Relaxed structures from a DFT study of cyclo[CH(CH2CH3)CH2CH2CH2CH2] adsorbed on Rh(111)

They can include metastable forms and reference structures, such as a clean host or a free molecule. Learned potentials proposed many of the starting structures, and made any amorphous part.

A slab (C7H14Rh64), relaxed in rev-vdW-DF2 with the first 32 atoms held:
85
Lattice="10.7803 0 0 -5.3901 9.336 0 0 0 25" pbc="T T F"
Rh 0 1.556 6
Rh 2.695 1.556 6
Rh 5.39 1.556 6
Rh 8.085 1.556 6
Rh -1.347 3.89 6
Rh 1.347 3.89 6
Rh 4.043 3.89 6
Rh 6.738 3.89 6
Rh -2.695 6.224 6
Rh 0 6.224 6
Rh 2.695 6.224 6
Rh 5.39 6.224 6
Rh -4.043 8.558 6
Rh -1.348 8.558 6
Rh 1.348 8.558 6
Rh 4.043 8.558 6
Rh 1.347 0.778 8.2
Rh 4.043 0.778 8.2
Rh 6.738 0.778 8.2
Rh 9.433 0.778 8.2
Rh 0 3.112 8.2
Rh 2.695 3.112 8.2
Rh 5.39 3.112 8.2
Rh 8.085 3.112 8.2
Rh -1.347 5.446 8.2
Rh 1.347 5.446 8.2
Rh 4.043 5.446 8.2
Rh 6.738 5.446 8.2
Rh -2.695 7.78 8.2
Rh 0 7.78 8.2
Rh 2.695 7.78 8.2
Rh 5.39 7.78 8.2
Rh 2.69 0.005 10.368
Rh 5.383 0.005 10.371
Rh 8.079 0.004 10.366
Rh 10.774 0.003 10.365
Rh 1.343 2.337 10.366
Rh 4.038 2.336 10.369
Rh 6.731 2.338 10.365
Rh 9.427 2.338 10.364
Rh -0.005 4.672 10.363
Rh 2.691 4.67 10.368
Rh 5.382 4.67 10.368
Rh 8.079 4.672 10.363
Rh -1.353 7.006 10.366
Rh 1.341 7.006 10.364
Rh 4.036 7.005 10.366
Rh 6.731 7.006 10.364
Rh -0.014 1.56 12.531
Rh 2.675 1.559 12.539
Rh 5.394 1.561 12.54
Rh 8.084 1.561 12.529
Rh -1.356 3.896 12.532
Rh 1.33 3.898 12.529
Rh 4.035 3.903 12.546
Rh 6.738 3.9 12.526
Rh -2.705 6.227 12.531
Rh -0.007 6.228 12.532
Rh 2.684 6.235 12.532
Rh 5.383 6.233 12.531
Rh -4.06 8.558 12.528
Rh -1.36 8.556 12.541
Rh 1.343 8.559 12.532
Rh 4.033 8.563 12.535
H 2.801 1.445 14.747
H 5.574 1.818 14.749
H 3.95 3.664 14.665
H -1.59 8.703 14.807
H 0.653 8.897 15.59
H 1.668 3.646 15.688
C 3.105 1.193 15.801
C 3.846 3.677 15.789
H 2.369 5.274 15.776
C -1.531 9.182 15.816
C 5.457 1.669 15.858
C 2.477 4.242 16.141
H 4.648 4.35 16.138
C 5.328 0.176 16.159
H 6.329 2.156 16.32
C 4.108 2.259 16.281
H 2.167 1.179 16.374
H -1.974 8.451 16.507
H 2.322 4.248 17.233
H 0.131 9.333 17.23
H 4.083 2.277 17.392

A slab (C7H14Rh64), relaxed in rev-vdW-DF2 with the first 32 atoms held:
85
Lattice="10.7803 0 0 -5.3901 9.336 0 0 0 25" pbc="T T F"
Rh 0 1.556 6
Rh 2.695 1.556 6
Rh 5.39 1.556 6
Rh 8.085 1.556 6
Rh -1.347 3.89 6
Rh 1.347 3.89 6
Rh 4.043 3.89 6
Rh 6.738 3.89 6
Rh -2.695 6.224 6
Rh 0 6.224 6
Rh 2.695 6.224 6
Rh 5.39 6.224 6
Rh -4.043 8.558 6
Rh -1.348 8.558 6
Rh 1.348 8.558 6
Rh 4.043 8.558 6
Rh 1.347 0.778 8.2
Rh 4.043 0.778 8.2
Rh 6.738 0.778 8.2
Rh 9.433 0.778 8.2
Rh 0 3.112 8.2
Rh 2.695 3.112 8.2
Rh 5.39 3.112 8.2
Rh 8.085 3.112 8.2
Rh -1.347 5.446 8.2
Rh 1.347 5.446 8.2
Rh 4.043 5.446 8.2
Rh 6.738 5.446 8.2
Rh -2.695 7.78 8.2
Rh 0 7.78 8.2
Rh 2.695 7.78 8.2
Rh 5.39 7.78 8.2
Rh 2.69 0.003 10.363
Rh 5.385 0.003 10.364
Rh 8.08 0.003 10.368
Rh 10.775 0.003 10.364
Rh 1.342 2.339 10.365
Rh 4.037 2.337 10.364
Rh 6.732 2.337 10.365
Rh 9.426 2.338 10.365
Rh -0.005 4.672 10.367
Rh 2.69 4.671 10.369
Rh 5.384 4.673 10.367
Rh 8.079 4.672 10.365
Rh -1.353 7.005 10.363
Rh 1.344 7.004 10.369
Rh 4.036 7.005 10.373
Rh 6.731 7.005 10.366
Rh -0.008 1.562 12.527
Rh 2.69 1.558 12.531
Rh 5.382 1.561 12.533
Rh 8.075 1.565 12.533
Rh -1.361 3.894 12.532
Rh 1.335 3.888 12.541
Rh 4.041 3.887 12.527
Rh 6.731 3.893 12.534
Rh -2.701 6.229 12.532
Rh -0.019 6.232 12.529
Rh 2.681 6.226 12.547
Rh 5.391 6.225 12.54
Rh -4.043 8.566 12.527
Rh -1.356 8.563 12.532
Rh 1.333 8.57 12.531
Rh 4.038 8.573 12.537
H 2.557 6.132 14.574
H 4.229 8.552 14.747
H 1.351 3.864 14.846
H 5.304 6.519 14.893
H 1.922 8.365 15.348
H 0.363 6.085 15.635
C 2.502 6.268 15.707
C 4.083 8.114 15.769
C 1.167 4.098 15.921
H 4.069 4.718 15.873
C 4.858 6.78 15.884
C 2.6 7.769 15.985
H 0.185 3.671 16.171
C 1.21 5.603 16.158
C 3.816 5.716 16.264
H 1.939 3.562 16.493
H 4.447 8.888 16.46
H 5.703 6.827 16.585
H 2.306 7.953 17.034
H 1.07 5.813 17.235
H 3.726 5.631 17.363

A slab (C7H14Rh64), relaxed in rev-vdW-DF2 with the first 32 atoms held:
85
Lattice="10.7803 0 0 -5.3901 9.336 0 0 0 25" pbc="T T F"
Rh 0 1.556 6
Rh 2.695 1.556 6
Rh 5.39 1.556 6
Rh 8.085 1.556 6
Rh -1.347 3.89 6
Rh 1.347 3.89 6
Rh 4.043 3.89 6
Rh 6.738 3.89 6
Rh -2.695 6.224 6
Rh 0 6.224 6
Rh 2.695 6.224 6
Rh 5.39 6.224 6
Rh -4.043 8.558 6
Rh -1.348 8.558 6
Rh 1.348 8.558 6
Rh 4.043 8.558 6
Rh 1.347 0.778 8.2
Rh 4.043 0.778 8.2
Rh 6.738 0.778 8.2
Rh 9.433 0.778 8.2
Rh 0 3.112 8.2
Rh 2.695 3.112 8.2
Rh 5.39 3.112 8.2
Rh 8.085 3.112 8.2
Rh -1.347 5.446 8.2
Rh 1.347 5.446 8.2
Rh 4.043 5.446 8.2
Rh 6.738 5.446 8.2
Rh -2.695 7.78 8.2
Rh 0 7.78 8.2
Rh 2.695 7.78 8.2
Rh 5.39 7.78 8.2
Rh 2.691 0.002 10.365
Rh 5.383 0.003 10.367
Rh 8.079 0.003 10.364
Rh 10.774 0.004 10.364
Rh 1.341 2.338 10.366
Rh 4.037 2.338 10.365
Rh 6.732 2.338 10.366
Rh 9.427 2.338 10.364
Rh -0.006 4.673 10.373
Rh 2.688 4.672 10.368
Rh 5.383 4.672 10.365
Rh 8.079 4.671 10.364
Rh -1.354 7.005 10.369
Rh 1.34 7.005 10.371
Rh 4.036 7.005 10.367
Rh 6.732 7.005 10.363
Rh -0.01 1.558 12.531
Rh 2.688 1.561 12.527
Rh 5.385 1.564 12.532
Rh 8.078 1.561 12.534
Rh -1.361 3.89 12.531
Rh 1.346 3.885 12.539
Rh 4.043 3.892 12.53
Rh 6.73 3.895 12.534
Rh -2.714 6.226 12.527
Rh -0.01 6.233 12.549
Rh 2.697 6.23 12.539
Rh 5.384 6.229 12.533
Rh -4.056 8.562 12.53
Rh -1.358 8.573 12.541
Rh 1.347 8.57 12.528
Rh 4.035 8.564 12.533
H -0.155 6.349 14.572
H 1.479 3.904 14.758
H -1.333 8.632 14.839
H 2.583 5.917 14.95
H -0.838 4.118 15.31
H -2.371 6.418 15.587
C -0.236 6.203 15.701
C 1.317 4.334 15.78
C 2.11 5.656 15.925
H 1.349 7.729 15.914
C -1.544 8.39 15.908
C -0.165 4.698 15.968
C -1.527 6.883 16.132
H -2.525 8.829 16.141
C 1.073 6.731 16.291
H 1.653 3.548 16.472
H -0.777 8.91 16.502
H 2.933 5.588 16.65
H -0.486 4.508 17.008
H -1.694 6.665 17.204
H 0.961 6.809 17.389

A slab (C7H14Rh64), relaxed in rev-vdW-DF2 with the first 32 atoms held:
85
Lattice="10.7803 0 0 -5.3901 9.336 0 0 0 25" pbc="T T F"
Rh 0 1.556 6
Rh 2.695 1.556 6
Rh 5.39 1.556 6
Rh 8.085 1.556 6
Rh -1.347 3.89 6
Rh 1.347 3.89 6
Rh 4.043 3.89 6
Rh 6.738 3.89 6
Rh -2.695 6.224 6
Rh 0 6.224 6
Rh 2.695 6.224 6
Rh 5.39 6.224 6
Rh -4.043 8.558 6
Rh -1.348 8.558 6
Rh 1.348 8.558 6
Rh 4.043 8.558 6
Rh 1.347 0.778 8.2
Rh 4.043 0.778 8.2
Rh 6.738 0.778 8.2
Rh 9.433 0.778 8.2
Rh 0 3.112 8.2
Rh 2.695 3.112 8.2
Rh 5.39 3.112 8.2
Rh 8.085 3.112 8.2
Rh -1.347 5.446 8.2
Rh 1.347 5.446 8.2
Rh 4.043 5.446 8.2
Rh 6.738 5.446 8.2
Rh -2.695 7.78 8.2
Rh 0 7.78 8.2
Rh 2.695 7.78 8.2
Rh 5.39 7.78 8.2
Rh 2.691 0.002 10.365
Rh 5.384 0.003 10.367
Rh 8.08 0.004 10.363
Rh 10.775 0.003 10.363
Rh 1.341 2.338 10.365
Rh 4.037 2.338 10.365
Rh 6.732 2.338 10.366
Rh 9.427 2.339 10.366
Rh -0.006 4.672 10.374
Rh 2.688 4.672 10.368
Rh 5.384 4.672 10.366
Rh 8.08 4.671 10.366
Rh -1.353 7.005 10.369
Rh 1.341 7.005 10.369
Rh 4.037 7.006 10.364
Rh 6.732 7.005 10.364
Rh -0.008 1.554 12.528
Rh 2.689 1.561 12.527
Rh 5.384 1.566 12.532
Rh 8.076 1.56 12.532
Rh -1.361 3.89 12.539
Rh 1.348 3.887 12.539
Rh 4.04 3.895 12.533
Rh 6.729 3.895 12.534
Rh -2.712 6.227 12.528
Rh -0.007 6.236 12.547
Rh 2.696 6.231 12.53
Rh 5.383 6.229 12.533
Rh -4.055 8.562 12.531
Rh -1.36 8.572 12.541
Rh 1.348 8.571 12.528
Rh 4.035 8.563 12.533
H -0.021 6.412 14.573
H 1.26 3.765 14.749
H -1.394 8.582 14.844
H -1.037 3.835 14.929
H 2.245 5.868 15.319
H 1.038 8.352 15.602
C 0.141 6.403 15.704
C 0.966 4.116 15.773
C -0.576 4.102 15.91
H -1.978 5.808 15.906
C -1.084 8.637 15.915
C 1.401 5.578 15.971
C 0.207 7.858 16.141
H 4.424 0.368 16.152
C -0.98 5.538 16.284
H 1.469 3.424 16.463
H -1.923 8.237 16.503
H -0.94 3.351 16.625
H 1.722 5.752 17.014
H 0.474 7.886 17.215
H -0.994 5.667 17.383

A slab (C7H14Rh64), relaxed in rev-vdW-DF2 with the first 32 atoms held:
85
Lattice="10.7803 0 0 -5.3901 9.336 0 0 0 25" pbc="T T F"
Rh 0 1.556 6
Rh 2.695 1.556 6
Rh 5.39 1.556 6
Rh 8.085 1.556 6
Rh -1.347 3.89 6
Rh 1.347 3.89 6
Rh 4.043 3.89 6
Rh 6.738 3.89 6
Rh -2.695 6.224 6
Rh 0 6.224 6
Rh 2.695 6.224 6
Rh 5.39 6.224 6
Rh -4.043 8.558 6
Rh -1.348 8.558 6
Rh 1.348 8.558 6
Rh 4.043 8.558 6
Rh 1.347 0.778 8.2
Rh 4.043 0.778 8.2
Rh 6.738 0.778 8.2
Rh 9.433 0.778 8.2
Rh 0 3.112 8.2
Rh 2.695 3.112 8.2
Rh 5.39 3.112 8.2
Rh 8.085 3.112 8.2
Rh -1.347 5.446 8.2
Rh 1.347 5.446 8.2
Rh 4.043 5.446 8.2
Rh 6.738 5.446 8.2
Rh -2.695 7.78 8.2
Rh 0 7.78 8.2
Rh 2.695 7.78 8.2
Rh 5.39 7.78 8.2
Rh 2.689 0.003 10.364
Rh 5.385 0.003 10.365
Rh 8.079 0.002 10.368
Rh 10.773 0.003 10.367
Rh 1.342 2.337 10.363
Rh 4.037 2.338 10.366
Rh 6.732 2.337 10.364
Rh 9.426 2.337 10.365
Rh -0.006 4.672 10.363
Rh 2.689 4.671 10.368
Rh 5.383 4.671 10.367
Rh 8.079 4.672 10.366
Rh -1.353 7.005 10.364
Rh 1.343 7.005 10.372
Rh 4.035 7.005 10.371
Rh 6.731 7.006 10.364
Rh -0.007 1.563 12.533
Rh 2.684 1.557 12.53
Rh 5.382 1.562 12.527
Rh 8.078 1.57 12.53
Rh -1.356 3.896 12.533
Rh 1.332 3.888 12.526
Rh 4.041 3.888 12.541
Rh 6.734 3.896 12.532
Rh -2.703 6.229 12.534
Rh -0.017 6.226 12.53
Rh 2.69 6.225 12.548
Rh 5.392 6.231 12.528
Rh -4.049 8.563 12.533
Rh -1.36 8.563 12.531
Rh 1.333 8.573 12.539
Rh 4.04 8.57 12.54
H 2.701 6.052 14.573
H 4.073 3.879 14.837
H 1.429 8.702 14.753
H 3.727 8.636 14.905
H 0.448 6.604 15.35
H 1.657 4.12 15.633
C 2.557 6.069 15.706
C 1.736 8.357 15.775
C 3.782 3.835 15.913
H 4.68 6.664 15.869
C 3.279 8.371 15.892
C 1.302 6.897 15.988
H 3.668 2.77 16.163
C 2.497 4.617 16.155
C 3.688 6.936 16.264
H 4.632 4.24 16.482
H 1.242 9.055 16.466
H 3.653 9.124 16.6
H 0.997 6.73 17.037
H 2.247 4.597 17.233
H 3.721 6.812 17.362
